Relaxed structures from a DFT study of N on O's site next to a vacancy of O in HfO2 (P21/c); on the O site with 3 Hf at 2.04 to 2.14 Å

They can include metastable forms, forms that only their symmetry keeps from distorting, and reference structures, such as a clean host or a free molecule. Many lattices were held, and may come from another functional. Learned potentials proposed many of the starting structures, and made any amorphous part.

A supercell with the defect (48 Hf, 1 N and 94 O atoms, charge +3), relaxed in r2SCAN:
143
Lattice="-4.2489 10.3633 -5.2169 4.2489 10.3633 5.2169 11.0918 -5.1816 -5.2374" pbc="T T T"
Hf 7.494 5.446 -9.011
O 6.117 6.554 -7.956
O 6.686 3.876 -7.758
O 6.634 9.042 -7.733
O 8.555 6.074 -7.317
O 8.501 11.234 -7.068
O 8.463 0.88 -7.034
O 3.369 6.025 -7.036
Hf 5.061 4.937 -6.735
Hf 5.087 10.165 -6.748
Hf 7.298 2.397 -6.321
Hf 2.243 7.55 -6.341
Hf 7.308 7.559 -6.339
O 9.01 3.539 -6.11
O 3.931 8.636 -6.051
O 9.007 -1.702 -6.047
O 3.891 3.441 -6.012
O 9.013 8.642 -6.026
O -1.2 8.652 -5.921
O 10.83 1.254 -5.358
O 5.75 6.429 -5.358
O 10.778 -3.878 -5.345
O 5.725 1.265 -5.328
O 0.635 6.421 -5.334
O 10.879 6.458 -5.307
O 0.718 11.615 -5.32
O 5.738 11.618 -5.343
O 10.88 11.615 -5.35
O 6.21 3.913 -5.126
O 1.158 9.083 -5.121
O 6.243 9.082 -5.127
N -1.901 11.54 -4.731
O 8.115 6.8 -4.538
O 8.049 1.745 -4.447
O 2.943 6.881 -4.44
O 2.964 12.083 -4.4
O 8.057 12.052 -4.446
Hf 9.769 2.814 -4.158
Hf -0.355 7.81 -4.225
Hf -0.436 13.142 -4.164
Hf 9.742 13.143 -4.157
Hf 9.69 -2.324 -4.14
Hf 4.646 2.774 -4.125
Hf 4.665 7.969 -4.146
Hf 9.755 8 -4.133
Hf 4.673 13.171 -4.14
Hf 6.852 0.244 -3.71
Hf 11.977 0.202 -3.697
Hf 1.808 5.363 -3.692
Hf 6.874 5.38 -3.721
Hf 12.006 5.406 -3.691
Hf 1.768 10.603 -3.703
Hf 6.859 10.567 -3.702
Hf 11.964 10.588 -3.704
Hf 6.863 15.757 -3.72
O 8.566 -0.828 -3.432
O 3.482 4.281 -3.398
O 8.594 4.296 -3.424
O 8.549 9.44 -3.384
O 3.431 9.45 -3.423
O 3.476 14.68 -3.414
O 8.609 14.676 -3.437
O 5.263 1.319 -2.697
O 10.419 1.347 -2.745
O 0.231 6.486 -2.719
O 5.305 6.492 -2.742
O 10.43 6.53 -2.726
O 0.186 11.718 -2.693
O 5.289 11.68 -2.732
O 10.395 11.714 -2.727
O 5.305 16.879 -2.723
O 0.318 9.069 -2.626
O 5.786 -1.334 -2.503
O 5.803 3.838 -2.506
O 0.642 3.862 -2.516
O 10.92 3.857 -2.525
O 5.769 9.011 -2.518
O 10.899 9.056 -2.507
O 0.688 14.224 -2.495
O 5.8 14.194 -2.514
O 7.649 6.097 -1.854
O 7.617 0.888 -1.824
O 2.512 6.048 -1.805
O 12.755 6.072 -1.82
O 2.461 11.201 -1.801
O 7.608 11.243 -1.813
O 2.508 16.43 -1.766
Hf 4.191 10.13 -1.559
Hf 4.232 15.313 -1.557
Hf -0.934 4.991 -1.536
Hf 4.23 4.957 -1.523
Hf 9.348 4.975 -1.54
Hf 9.323 10.156 -1.518
Hf -0.887 15.309 -1.528
Hf 4.296 -0.239 -1.429
Hf -0.866 10.267 -1.411
Hf 6.474 2.391 -1.095
Hf 11.552 2.371 -1.117
Hf 1.23 2.487 -1.082
Hf 1.297 7.537 -1.091
Hf 6.447 7.542 -1.107
Hf 11.527 7.568 -1.1
Hf 6.425 12.726 -1.09
Hf 1.347 12.768 -1.081
Hf 1.323 17.932 -1.083
O 2.459 0.831 -0.998
O 13.283 3.449 -0.842
O 3.008 3.455 -0.8
O 8.165 3.491 -0.797
O 2.989 8.637 -0.826
O 3.069 13.81 -0.817
O 8.098 8.714 -0.733
O 4.876 6.434 -0.125
O 9.954 6.458 -0.114
O 4.846 11.601 -0.136
O 0.238 3.91 0.122
O 5.338 3.915 0.115
O 10.495 3.928 0.086
O 0.259 9.12 0.099
O 5.31 9.088 0.069
O 10.449 9.114 0.109
O 0.234 14.284 0.121
O 5.367 14.284 0.101
O 0.23 19.484 0.091
O 2.058 6.868 0.769
O 7.167 6.923 0.818
O 12.267 6.919 0.796
O 2.098 12.092 0.818
O 7.146 12.053 0.876
O 2.029 17.405 0.917
Hf 3.763 7.947 1.065
Hf 8.876 8.015 1.108
Hf 3.801 13.179 1.073
Hf 5.939 10.489 1.41
Hf 6.005 5.398 1.528
O 2.552 4.182 1.818
O 2.639 9.497 1.796
O 2.617 14.72 1.762
O 7.655 9.55 1.955
O 4.424 6.506 2.487
O 4.604 11.683 2.516
O 4.947 9.02 2.705
Hf 3.35 10.133 3.676
